Relaxed structures: amorphous SiO2/HfO2 with an oxide layer of 75% In and 25% Nb

Each slab has the added oxide between SiO2 below and HfO2 above. Learned potentials melted, quenched and relaxed it. DFT then relaxed only its middle, for up to 12 steps.

A slab (Hf24In6Nb2O110Si24), relaxed in r2SCAN:
166
Lattice="10.5 0 0 0 10.5 0 0 0 30" pbc="T T F"
O 2.996 5.014 5.478
O 5.246 6.572 5.819
O 5.366 3.873 5.879
Si 4.455 5.193 6.181
O 0.257 4.085 6.443
O 7.318 8.254 6.414
Si 1.819 4.564 6.546
O 7.016 1.911 6.618
O 10.146 8.079 6.768
Si 5.887 7.631 6.904
O 3.101 0.407 6.999
Si 5.922 2.995 7.139
O 2.465 3.141 7.067
O 1.563 6.036 7.209
O 4.772 8.794 7.157
Si 8.675 8.676 7.251
O 8.685 10.321 7.3
Si 0.922 7.451 7.648
O 2.119 8.527 7.585
Si 8.118 1.306 7.652
Si 3.167 1.871 7.747
Si 3.418 9.474 7.732
O 9.255 2.443 7.763
O 4.248 5.209 7.839
O 4.739 2.2 7.895
Si 10.026 3.853 7.896
O 6.521 4.073 8.23
O 9.201 5.213 8.296
O 6.17 6.789 8.277
Si 5.619 5.339 8.749
O 8.483 7.932 8.677
O 0.644 3.569 9.05
O 7.323 1.287 9.066
O 0.328 7.123 9.142
O 2.486 1.594 9.203
Si 9.276 6.598 9.195
O 3.622 9.763 9.335
Si 2.868 0.372 10.236
O 5.272 5.5 10.289
Si 7.554 0.742 10.545
O 8.817 10.242 10.486
Si 1.034 3.678 10.609
O 8.669 6.213 10.69
O 6.225 10.428 10.857
O 2.564 4.098 10.969
O 1.505 0.025 11.056
O 0.235 4.953 11.17
O 3.857 0.591 11.487
O 0.541 2.385 11.471
O 10.335 8.327 11.521
O 7.84 1.798 11.74
Si 5.607 5.257 11.839
Si 9.277 9.447 11.818
O 6.285 3.812 11.853
Si 9.412 5.426 11.926
O 2.448 6.711 11.916
Si 5.189 10.385 12.074
Si 0.799 0.964 12.185
Si 2.732 5.167 12.229
O 6.553 6.439 12.443
O 5.262 8.774 12.52
O 7.948 8.818 12.527
Si 7.471 3.084 12.632
O 8.724 4.114 12.57
O 10.011 0.132 12.732
O 4.279 5.119 12.718
In 0.989 7.557 12.948
Si 6.635 7.97 12.953
O 9.847 6.216 13.312
O 5.516 0.692 13.399
O 1.794 4.646 13.454
O 1.696 1.222 13.562
O 7.107 2.88 14.185
O 6.683 8.017 14.586
In 2.247 3.144 14.716
O 1.066 8.546 14.748
In 5.676 9.965 14.991
In 9.94 5.111 15.176
Hf 1.815 0.048 15.28
O 3.623 9.662 15.263
O 4.083 3.798 15.388
O 7.94 4.926 15.55
O 7.121 0.726 15.631
Si 7.512 3.375 15.684
O 10.346 0.091 15.909
O 8.878 2.504 16.083
O 0.872 3.984 16.059
O 9.41 6.859 16.187
O 2.056 1.717 16.301
O 5.82 6.13 16.537
Hf 7.379 7.377 16.511
Hf 10.385 8.535 16.459
O 8.466 9.173 16.547
Nb 8.567 0.679 16.663
Nb 4.426 4.979 16.715
O 3.088 6.258 16.653
In 3.655 8.253 16.787
O 5.834 8.934 16.847
O 6.39 3.238 16.872
O 1.754 9.321 17.235
Hf 0.769 2.77 17.811
O 9.721 3.898 18.165
O 7.377 0.763 18.271
O 9.938 1.035 18.4
O 4.496 4.181 18.484
O 10.198 8.41 18.516
O 4.852 0.755 18.636
O 7.426 7.716 18.61
Hf 5.876 2.498 18.715
O 4.381 8.182 18.689
Hf 6.063 9.476 18.906
O 1.988 1.259 19.026
Hf 0.863 10.07 19.041
O 1.722 3.829 19.254
In 10.197 4.51 20.017
O 2.171 6.247 20.026
O 7.214 2.564 20.087
Hf 8.867 8.104 20.05
Hf 3.53 0.774 20.204
Hf 8.602 1.144 20.152
Hf 3.36 4.6 20.194
Hf 3.362 7.736 20.313
O 2.288 9.517 20.278
O 7.553 9.719 20.272
O 4.413 2.649 20.522
O 9.779 6.372 20.641
O 10.04 9.828 20.623
O 10.003 2.543 20.717
O 4.655 6.152 20.699
O 4.836 9.681 20.671
O 3.494 0.962 22.323
O 8.745 0.962 22.312
O 3.496 4.441 22.322
O 8.746 4.44 22.314
O 3.508 7.951 22.318
O 8.759 7.951 22.309
O 0.775 0.953 22.519
O 6.023 0.953 22.518
O 0.776 4.446 22.519
O 6.024 4.446 22.518
O 0.786 7.949 22.509
O 6.034 7.95 22.506
Hf 4.907 2.7 22.809
Hf 10.159 2.699 22.802
Hf 4.92 6.199 22.8
Hf 10.172 6.197 22.796
Hf 4.919 9.7 22.802
Hf 10.172 9.7 22.794
Hf 2.249 0.95 23.91
Hf 7.502 0.951 23.901
Hf 2.251 4.446 23.909
Hf 7.502 4.446 23.902
Hf 2.257 7.948 23.903
Hf 7.509 7.949 23.894
O 1.101 2.699 24.332
O 3.545 2.701 24.291
O 6.354 2.7 24.331
O 8.796 2.7 24.282
O 1.112 6.202 24.326
O 3.553 6.198 24.273
O 6.364 6.204 24.322
O 8.804 6.198 24.264
O 1.111 9.696 24.325
O 3.553 9.702 24.274
O 6.365 9.697 24.324
O 8.804 9.702 24.263

A slab (Hf24In6Nb2O110Si24), relaxed in r2SCAN:
166
Lattice="10.5 0 0 0 10.5 0 0 0 29" pbc="T T F"
O 10.183 8.895 5.048
O 0.717 1.18 5.271
O 9.416 6.224 5.319
O 10.373 3.712 5.397
O 7.665 4.291 5.669
Si 0.645 10.102 5.743
O 4.187 0.811 5.766
O 5.076 3.48 5.811
Si 9.2 7.764 5.814
O 2.51 2.918 5.948
O 7.568 8.087 5.868
O 2.205 9.547 5.899
Si 9.216 4.729 5.973
Si 0.905 2.618 6.074
O 4.89 8.663 6.221
Si 3.995 2.358 6.34
Si 6.223 4.49 6.417
O 5.842 6.102 6.379
Si 3.746 9.859 6.44
Si 6.169 7.696 6.677
O 10.27 10.38 7.077
O 9.73 7.758 7.349
O 9.373 4.705 7.603
O 0.59 2.769 7.694
O 6.368 3.982 7.945
O 4.166 2.169 7.96
Si 9.988 9.17 8.09
O 3.679 10.112 8.06
O 6.127 0.39 8.242
O 6.428 7.874 8.3
Si 10.389 3.931 8.616
Si 4.596 0.791 8.723
O 0.977 9.071 8.711
O 8.571 9.499 8.768
O 1.076 4.981 8.935
O 3.41 7.77 9.033
Si 7.449 0.12 9.234
Si 5.044 7.489 9.297
Si 6.002 4.535 9.438
O 5.089 5.876 9.366
O 8.109 1.586 9.458
Si 2.171 8.609 9.738
O 9.923 3.32 9.991
O 4.663 0.59 10.341
O 5.196 3.374 10.275
O 7.295 4.944 10.319
O 5.228 8.351 10.646
O 2.519 9.937 10.62
Si 9.065 2.118 10.661
In 0.938 5.822 10.69
O 6.992 10.159 10.741
O 1.387 7.752 10.902
O 9.943 0.94 11.223
Si 5.448 9.878 11.168
O 9.5 5.722 11.427
Si 8.224 4.691 11.612
In 0.922 10.234 11.741
O 8.332 3.053 11.787
O 2.937 3.197 11.84
Si 4.57 3.451 11.765
O 4.753 5.017 12.213
O 1.216 5.137 12.632
O 5.126 9.812 12.746
O 5.257 2.495 12.903
Si 2.105 3.865 13.083
O 7.898 5.206 13.116
O 0.146 9.849 13.526
In 9.92 5.922 13.604
O 1.133 2.711 13.685
Si 4.557 5.276 13.814
O 3.133 4.507 14.176
O 4.809 6.785 14.197
Si 4.952 10.221 14.316
Si 5.747 2.571 14.506
O 3.502 0.402 14.571
O 6.107 0.844 14.594
O 5.65 4.329 14.569
O 0.178 7.396 14.768
O 7.327 2.728 14.979
O 9.882 4.239 14.992
Si 0.192 2.8 15.064
In 7.722 4.669 15.171
Nb 10.468 9.163 15.197
O 9.813 1.498 15.289
O 7.826 6.658 15.304
O 5.268 9.143 15.502
O 4.676 2.496 15.807
Hf 6.023 7.268 15.763
In 7.892 1.005 15.967
O 8.717 9.512 15.981
Hf 2.978 1.514 16.148
O 1.441 9.799 16.137
O 1.422 2.87 16.186
O 5.165 5.881 16.799
O 7.585 2.434 17.687
O 6.816 7.939 17.677
O 6.857 0.034 17.776
O 3.277 0.341 17.763
O 10.333 8.038 17.768
O 3.222 2.871 17.851
Hf 4.812 4.276 17.927
O 3.273 8.224 17.934
O 7.032 4.892 18.02
O 10.135 5.174 17.962
O 3.011 5.317 17.991
O 10.236 0.016 18.052
O 10.19 2.759 18.062
In 5.073 9.291 18.101
Hf 1.446 3.949 18.241
Hf 8.58 9.181 18.15
Hf 1.517 9.255 18.192
Nb 8.639 3.87 18.542
O 5.226 2.592 19.262
Hf 6.746 6.584 19.345
Hf 6.847 1.359 19.392
Hf 10.294 6.638 19.393
Hf 3.298 6.756 19.409
Hf 10.337 1.338 19.499
Hf 3.424 1.507 19.459
O 5.114 7.731 19.646
O 8.504 7.717 19.569
O 1.589 2.521 19.684
O 4.991 5.236 19.745
O 1.5 7.763 19.659
O 1.615 0.014 19.849
O 5.053 0.108 19.848
O 1.395 5.213 19.896
O 8.487 10.485 19.853
O 8.532 2.604 19.981
O 8.56 5.249 19.953
O 3.285 1.159 21.546
O 6.785 1.157 21.547
O 10.291 1.161 21.548
O 3.284 6.409 21.545
O 6.788 6.405 21.543
O 10.296 6.411 21.546
O 3.282 3.881 21.743
O 6.784 3.879 21.74
O 10.285 3.882 21.739
O 3.286 9.132 21.746
O 6.785 9.129 21.74
O 10.287 9.132 21.745
Hf 1.534 4.998 22.029
Hf 5.033 4.993 22.025
Hf 8.534 4.994 22.027
Hf 1.536 10.247 22.032
Hf 5.035 10.245 22.031
Hf 8.535 10.243 22.032
Hf 3.281 2.409 23.132
Hf 6.782 2.407 23.131
Hf 10.285 2.411 23.132
Hf 3.286 7.657 23.132
Hf 6.785 7.655 23.129
Hf 10.288 7.66 23.134
O 1.535 1.117 23.505
O 5.033 1.112 23.505
O 8.531 1.112 23.503
O 1.535 6.365 23.505
O 5.036 6.36 23.498
O 8.536 6.362 23.498
O 1.531 3.559 23.558
O 5.033 3.553 23.553
O 8.533 3.555 23.554
O 1.537 8.807 23.562
O 5.037 8.802 23.556
O 8.534 8.804 23.557

A slab (Hf24In6Nb2O110Si24), relaxed in r2SCAN:
166
Lattice="10.5 0 0 0 10.5 0 0 0 29" pbc="T T F"
O 1.71 0.561 5.103
O 2.025 3.406 5.231
O 8.828 3.955 5.542
O 2.77 6.049 5.493
O 9.518 6.581 5.483
O 4.935 7.755 5.606
O 2.35 8.626 5.611
O 10.242 9.147 5.577
Si 1.447 2 5.824
O 10.325 1.927 5.947
Si 1.227 9.735 5.947
O 7.623 1.511 6.052
Si 3.375 7.465 6.061
Si 2.111 4.739 6.207
O 7.717 8.217 6.158
Si 8.882 2.516 6.319
Si 9.522 5.212 6.326
Si 9.323 7.994 6.265
Si 6.15 8.318 6.578
O 0.576 4.932 6.705
O 5.924 9.937 6.67
Si 6.875 0.625 7.218
O 2.175 1.933 7.281
O 3.033 4.495 7.502
O 1.116 10.161 7.536
O 8.635 5.38 7.693
O 3.365 7.484 7.687
O 9.944 7.774 7.771
O 8.842 2.826 7.917
O 5.944 7.46 7.958
O 8.086 10.448 8.063
O 5.98 1.523 8.21
Si 1.67 0.915 8.434
Si 8.258 4.146 8.668
Si 4.543 7.228 8.776
O 6.67 3.954 8.892
O 0.17 1.297 9.059
Si 3.417 4.443 9.076
Si 9.245 0.447 9.222
Si 5.8 2.645 9.345
O 4.287 3.123 9.341
Si 10.008 8.011 9.348
O 4.312 5.762 9.405
O 2.781 0.623 9.509
O 9.727 9.523 9.751
O 1.003 7.713 9.943
O 4.479 8.354 9.923
O 9.097 4.263 10.039
O 2.211 4.236 10.146
O 8.907 7.184 10.247
O 8.468 1.151 10.454
O 6.506 9.908 10.744
O 6.137 2.069 10.819
Si 2.691 0.494 11.13
Si 5.11 9.186 11.15
Si 7.108 0.831 11.3
Si 1.266 8.306 11.448
O 1.53 9.927 11.496
O 4.122 10.4 11.544
Si 2.056 3.576 11.646
Si 9.473 4.204 11.58
O 2.367 1.964 11.71
O 0.448 3.733 11.948
Si 9.04 7.248 11.873
O 10.352 8.08 12.244
O 9.131 5.658 12.301
O 2.404 7.557 12.263
O 8.38 3.34 12.439
O 5.314 8.144 12.376
O 2.943 4.296 12.754
O 7.867 7.887 12.765
O 7.274 0.697 12.881
O 6.405 5.84 13.292
Si 6.404 7.498 13.364
Nb 7.595 4.436 13.771
In 2.536 8.409 14.099
O 3.644 10.037 14.119
O 6.639 3.122 14.686
In 3.265 4.841 14.654
In 7.325 0.937 14.847
O 6.14 7.943 14.882
O 0.566 8.507 14.944
O 8.886 4.792 14.958
O 3.395 6.875 15.166
In 3.539 1.035 15.364
O 3.891 3.053 15.613
O 1.504 4.635 15.812
O 8.868 2.033 15.938
O 5.275 5.271 15.935
In 10.251 3.584 16.035
O 8.583 10.045 16.041
O 5.58 0.966 16.124
O 1.731 0.561 16.259
O 8.897 7.119 16.346
Nb 9.91 8.626 16.286
Hf 5.047 7.247 16.436
Hf 5.672 3.447 16.542
O 4.62 9.051 17.513
O 7.354 4.386 17.575
In 1.736 5.784 17.571
O 0.54 7.589 17.642
Hf 8.729 0.945 17.686
O 10.221 4.865 17.803
O 6.71 7.11 17.837
O 6.897 1.971 17.867
O 0.03 2.175 17.866
O 3.515 6.77 17.867
Hf 8.444 5.953 18.012
Hf 1.55 0.709 18.145
O 3.539 1.416 18.13
O 10.194 9.971 18.136
Hf 5.43 0.398 18.245
O 5.028 3.886 18.515
O 7.35 10.043 18.488
O 1.936 4.244 19.058
O 2.023 9.564 19.238
Hf 3.644 8.193 19.32
Hf 3.514 2.987 19.443
Hf 7.038 3.294 19.401
Hf 10.457 3.484 19.447
Hf 6.785 8.349 19.442
Hf 0.325 8.403 19.442
O 8.797 7.441 19.623
O 8.754 1.971 19.728
O 8.659 4.585 19.75
O 5.16 9.621 19.82
O 1.65 1.902 19.918
O 1.772 7.103 19.93
O 5.366 1.864 19.956
O 5.251 7.068 19.99
O 0.007 3.05 21.54
O 3.513 3.046 21.545
O 0.012 8.296 21.536
O 3.522 8.294 21.541
O 7.028 8.301 21.545
O 7.013 3.053 21.551
O 0.015 0.522 21.73
O 3.52 0.519 21.733
O 7.018 0.523 21.74
O 0.017 5.767 21.737
O 3.518 5.767 21.741
O 7.017 5.773 21.748
Hf 1.766 1.634 22.018
Hf 5.268 1.637 22.031
Hf 8.766 1.641 22.025
Hf 1.767 6.88 22.023
Hf 5.268 6.885 22.03
Hf 8.77 6.889 22.027
Hf 0.013 4.297 23.129
Hf 3.514 4.296 23.133
Hf 7.015 4.303 23.137
Hf 0.018 9.55 23.119
Hf 3.519 9.548 23.123
Hf 7.023 9.551 23.129
O 1.769 0.194 23.544
O 1.758 3 23.494
O 5.261 3.003 23.507
O 8.766 3.008 23.503
O 1.768 8.253 23.489
O 5.273 8.254 23.5
O 8.778 8.257 23.502
O 5.268 0.194 23.553
O 8.771 0.201 23.551
O 1.765 5.444 23.557
O 5.262 5.446 23.561
O 8.767 5.451 23.558

A slab (Hf24In6Nb2O110Si24), relaxed in r2SCAN:
166
Lattice="10.5 0 0 0 10.5 0 0 0 29" pbc="T T F"
O 8.546 9.016 5.002
O 9.991 1.163 5.199
O 8.214 6.169 5.232
O 1.482 3.083 5.627
O 9.409 3.753 5.645
O 6.736 4.058 5.828
Si 7.879 7.685 5.766
Si 9.007 10.452 5.754
O 2.165 5.665 5.911
O 6.249 7.796 5.921
O 7.59 0.715 5.97
Si 10.462 2.546 5.988
Si 8.198 4.75 6.075
O 4.088 3.887 6.248
O 3.49 7.952 6.214
Si 2.477 4.132 6.395
O 5.176 10.099 6.437
Si 4.969 8.501 6.659
Si 2.273 7.023 6.809
Si 5.566 3.624 6.876
O 0.841 7.789 6.858
Si 6.334 0.602 6.989
O 9.816 9.944 7.079
O 5.664 2.043 7.189
O 8.616 7.689 7.203
O 10.492 2.224 7.571
Si 10.016 8.405 7.579
O 8.33 4.993 7.691
O 2.137 4.033 7.98
O 4.992 8.235 8.248
O 5.89 4.426 8.275
O 2.608 6.528 8.334
O 6.987 0.029 8.354
Si 0.257 1.51 8.995
Si 7.31 4.896 8.956
Si 3.881 7.427 9.21
O 10.242 8.19 9.158
O 1.477 0.484 9.253
O 9.339 0.83 9.296
Si 2.716 4.978 9.342
Si 7.923 0.22 9.657
O 4.138 5.978 9.871
O 7.521 6.178 9.916
O 7.469 3.622 9.992
O 3.137 8.583 10.007
O 3.235 3.671 10.125
O 0.427 2.62 10.184
O 1.494 5.563 10.29
O 8.219 9.306 10.342
Si 9.654 8.629 10.617
O 7.225 1.102 10.77
Hf 2.169 10.016 10.931
O 5.207 2.462 11.136
Si 6.808 2.604 11.083
O 9.613 5.022 11.225
Si 8.371 6.065 11.309
O 0.379 9.376 11.346
Si 3.763 3.042 11.489
O 2.604 1.763 11.598
Si 1.031 2.377 11.649
Si 0.658 5.275 11.621
O 9.174 7.431 11.601
O 1.181 3.872 12.301
O 7.356 2.979 12.544
O 7.435 5.6 12.536
O 3.106 9.63 12.641
O 0.236 1.559 12.75
O 3.822 3.963 12.787
O 0.979 6.276 12.881
Si 7.632 4.262 13.465
O 5.487 9.036 13.717
Si 3.846 9.021 13.913
In 2.82 5.285 13.965
O 9.14 4.195 14.113
O 3.394 7.472 14.287
In 0.418 2.775 14.417
O 8.294 7.555 14.542
In 10.213 6.579 14.562
O 6.748 4.275 14.803
O 8.141 10.264 14.773
Nb 6.851 8.597 14.995
O 1.254 4.566 15.21
O 3.456 9.859 15.295
O 1.796 1.548 15.495
O 4.418 1.827 15.649
O 4.089 5.142 15.651
Si 3.191 0.853 15.972
O 1.27 7.179 16.035
O 5.617 7.543 15.986
O 9.697 2.293 16.082
O 7.222 2.142 16.345
Hf 5.242 3.548 16.272
Hf 8.415 4.032 16.271
O 9.542 5.695 16.254
Nb 8.352 0.646 16.367
Hf 3.641 7.13 16.366
O 6.774 9.704 16.617
O 10.297 10.434 17.011
O 6.792 4.568 17.333
Hf 0.85 5.316 17.295
In 0.877 1.792 17.5
O 2.809 0.652 17.609
In 0.855 8.68 17.588
O 2.917 8.403 17.833
O 2.902 5.902 17.868
O 4.515 3.291 18.05
O 9.546 4.077 18.029
O 1.654 3.635 18.122
O 8.035 0.267 18.29
O 7.858 7.462 18.307
O 0.223 6.729 18.627
Hf 6.586 9.185 18.579
In 6.454 5.87 18.85
O 5.232 7.68 18.81
O 5.299 10.498 19.271
O 10.417 1.849 19.468
Hf 3.31 3.929 19.454
O 10.34 9.131 19.485
Hf 3.454 0.225 19.602
Hf 3.406 7.114 19.593
Hf 9.193 7.386 19.741
Hf 9.239 0.264 19.841
O 4.736 5.409 19.84
Hf 9.186 3.487 19.866
O 2.79 2.032 20.198
O 7.931 2.081 20.248
O 8.152 5.449 20.174
O 2.262 5.545 20.307
O 2.668 9.005 20.274
O 7.838 9.082 20.278
O 3.788 0.27 21.887
O 9.04 0.272 21.896
O 3.787 3.774 21.889
O 9.037 3.775 21.896
O 3.789 7.272 21.887
O 9.039 7.271 21.894
O 1.26 0.277 22.087
O 6.512 0.279 22.086
O 1.259 3.776 22.084
O 6.511 3.778 22.087
O 1.261 7.276 22.086
O 6.513 7.278 22.088
Hf 2.374 2.027 22.371
Hf 7.626 2.028 22.378
Hf 2.375 5.526 22.372
Hf 7.627 5.527 22.38
Hf 2.376 9.026 22.372
Hf 7.628 9.027 22.38
Hf 5.039 0.275 23.472
Hf 10.292 0.276 23.479
Hf 5.04 3.776 23.473
Hf 10.292 3.776 23.478
Hf 5.04 7.276 23.474
Hf 10.292 7.276 23.478
O 3.745 2.025 23.842
O 3.746 5.528 23.843
O 3.746 9.024 23.845
O 0.938 2.027 23.9
O 6.186 2.027 23.9
O 8.996 2.028 23.852
O 0.939 5.525 23.898
O 6.186 5.526 23.901
O 8.997 5.528 23.854
O 0.938 9.027 23.899
O 6.186 9.029 23.9
O 8.998 9.024 23.853

A slab (Hf24In6Nb2O110Si24), relaxed in r2SCAN:
166
Lattice="10.5 0 0 0 10.5 0 0 0 29" pbc="T T F"
O 1.194 2.421 5.075
O 9.444 0.815 5.435
O 3.773 2.955 5.5
O 1.853 4.984 5.458
O 1.628 7.661 5.553
O 5.391 8.342 5.709
O 7.312 9.922 5.734
O 5.031 0.62 5.849
Si 2.246 3.444 5.793
O 3.962 6.274 5.779
Si 0.433 1.247 5.897
O 1.341 10.381 5.854
O 9.752 8.802 6.023
Si 2.404 6.354 6.148
O 6.418 5.698 6.28
Si 0.856 8.887 6.291
Si 5.823 9.786 6.323
Si 8.786 10.09 6.286
Si 4.861 2.137 6.407
O 6.269 3.005 6.419
Si 5.295 6.881 6.423
Si 6.443 4.4 7.272
O 0.125 1.775 7.4
O 2.088 3.343 7.392
O 2.34 6.485 7.777
O 1.108 8.76 7.889
O 8.699 10.322 7.902
O 4.353 1.982 7.958
O 5.27 7.155 8.024
O 5.719 9.681 7.951
O 5.158 4.375 8.268
O 7.704 4.504 8.303
Si 0.986 2.712 8.38
Si 1.553 7.498 8.79
Si 5.941 8.342 8.88
O 0.121 3.906 9.027
Si 4.684 3.056 9.089
O 7.515 8.351 9.232
O 0.324 6.657 9.35
Si 8.374 9.747 9.405
O 1.347 1.685 9.581
O 5.843 2.37 9.916
O 2.496 8.12 9.936
O 3.462 0.151 9.953
Si 7.895 4.459 9.957
Si 0.196 5.194 10.025
O 3.427 2.971 10.101
O 7.512 0.384 10.177
O 5.062 8.579 10.21
Si 2.708 1.52 10.404
O 6.579 5.209 10.5
Si 3.585 9.135 10.546
O 9.557 9.356 10.477
O 8.118 2.959 10.609
O 9.18 5.241 10.572
Si 7.021 1.779 10.798
O 1.49 5.024 10.995
O 4.204 5.257 11.511
Si 5.784 5.543 11.879
O 2.584 1.356 12.002
Si 2.676 5.481 12.042
Si 9.499 9.196 12.113
O 3.507 9.335 12.17
O 6.397 1.566 12.316
O 6.062 7.024 12.376
O 2.531 7.055 12.376
O 10.132 7.798 12.657
O 8.03 9.465 12.731
O 10.419 10.432 12.768
In 4.752 0.388 12.999
O 6.374 4.476 12.963
O 8.678 2.331 13.341
In 2.401 2.731 13.438
O 2.424 4.671 13.405
In 6.903 8.172 13.807
Nb 3.271 7.991 13.856
O 4.324 2.179 13.984
Nb 9.838 1.164 14.068
Hf 6.86 2.977 14.074
O 4.998 9.177 14.143
Si 10.488 7.37 14.226
O 4.119 6.498 14.344
O 0.024 5.768 14.417
O 0.674 2.421 14.578
O 1.47 8.059 14.558
O 9.308 8.037 15.121
O 6.427 1.242 15.251
O 5.468 3.873 15.486
O 9.008 0.525 15.557
O 8.138 3.54 15.725
In 10.157 4.268 15.703
O 6.736 7.314 15.665
O 3.587 0.416 15.78
In 5.269 5.882 15.906
Hf 4.73 2.086 16.018
O 3.554 8.249 16.215
Si 4.084 9.711 16.687
In 8.385 7.525 16.902
Hf 7.556 0.652 16.97
O 9.128 5.463 17.231
O 5.685 9.832 17.197
O 0.706 3.216 17.335
O 3.743 5.688 17.43
O 0.812 8.897 17.502
O 6.198 2.281 17.587
O 3.59 2.552 17.676
O 6.409 5.558 17.703
O 1.231 5.917 17.733
Hf 7.693 3.978 17.801
Hf 2.319 7.665 17.873
O 8.474 9.623 17.868
O 8.665 1.963 18.05
Hf 2.412 4.216 18.09
O 3.43 9.732 18.217
O 9.057 7.434 18.935
Hf 10.197 9.223 19.034
Hf 10.307 2.45 19.079
Hf 10.194 5.838 19.12
Hf 5.001 2.49 19.245
Hf 5.035 5.868 19.188
Hf 5.133 9.206 19.25
O 9.039 4.125 19.34
O 3.801 7.508 19.273
O 0.513 0.607 19.543
O 6.329 3.962 19.63
O 3.788 4.202 19.579
O 5.868 0.6 19.68
O 1.108 4.059 19.686
O 1.017 7.604 19.688
O 6.257 7.588 19.656
O 5.029 2.333 21.316
O 10.28 2.335 21.315
O 5.028 5.836 21.315
O 10.278 5.836 21.314
O 5.028 9.334 21.314
O 10.278 9.337 21.313
O 2.307 2.327 21.511
O 7.557 2.329 21.512
O 2.307 5.826 21.51
O 7.557 5.827 21.513
O 2.307 9.328 21.511
O 7.557 9.328 21.51
Hf 1.193 0.578 21.799
Hf 6.444 0.577 21.798
Hf 1.194 4.077 21.799
Hf 6.444 4.079 21.8
Hf 1.194 7.578 21.797
Hf 6.444 7.578 21.799
Hf 3.78 2.327 22.901
Hf 9.031 2.328 22.901
Hf 3.779 5.827 22.9
Hf 9.03 5.828 22.899
Hf 3.78 9.326 22.899
Hf 9.03 9.327 22.899
O 2.635 0.577 23.325
O 5.075 0.579 23.271
O 7.885 0.578 23.323
O 10.325 0.582 23.273
O 2.634 4.076 23.325
O 5.075 4.082 23.272
O 7.885 4.077 23.328
O 10.325 4.083 23.269
O 2.634 7.576 23.323
O 5.075 7.582 23.272
O 7.885 7.577 23.324
O 10.326 7.583 23.27
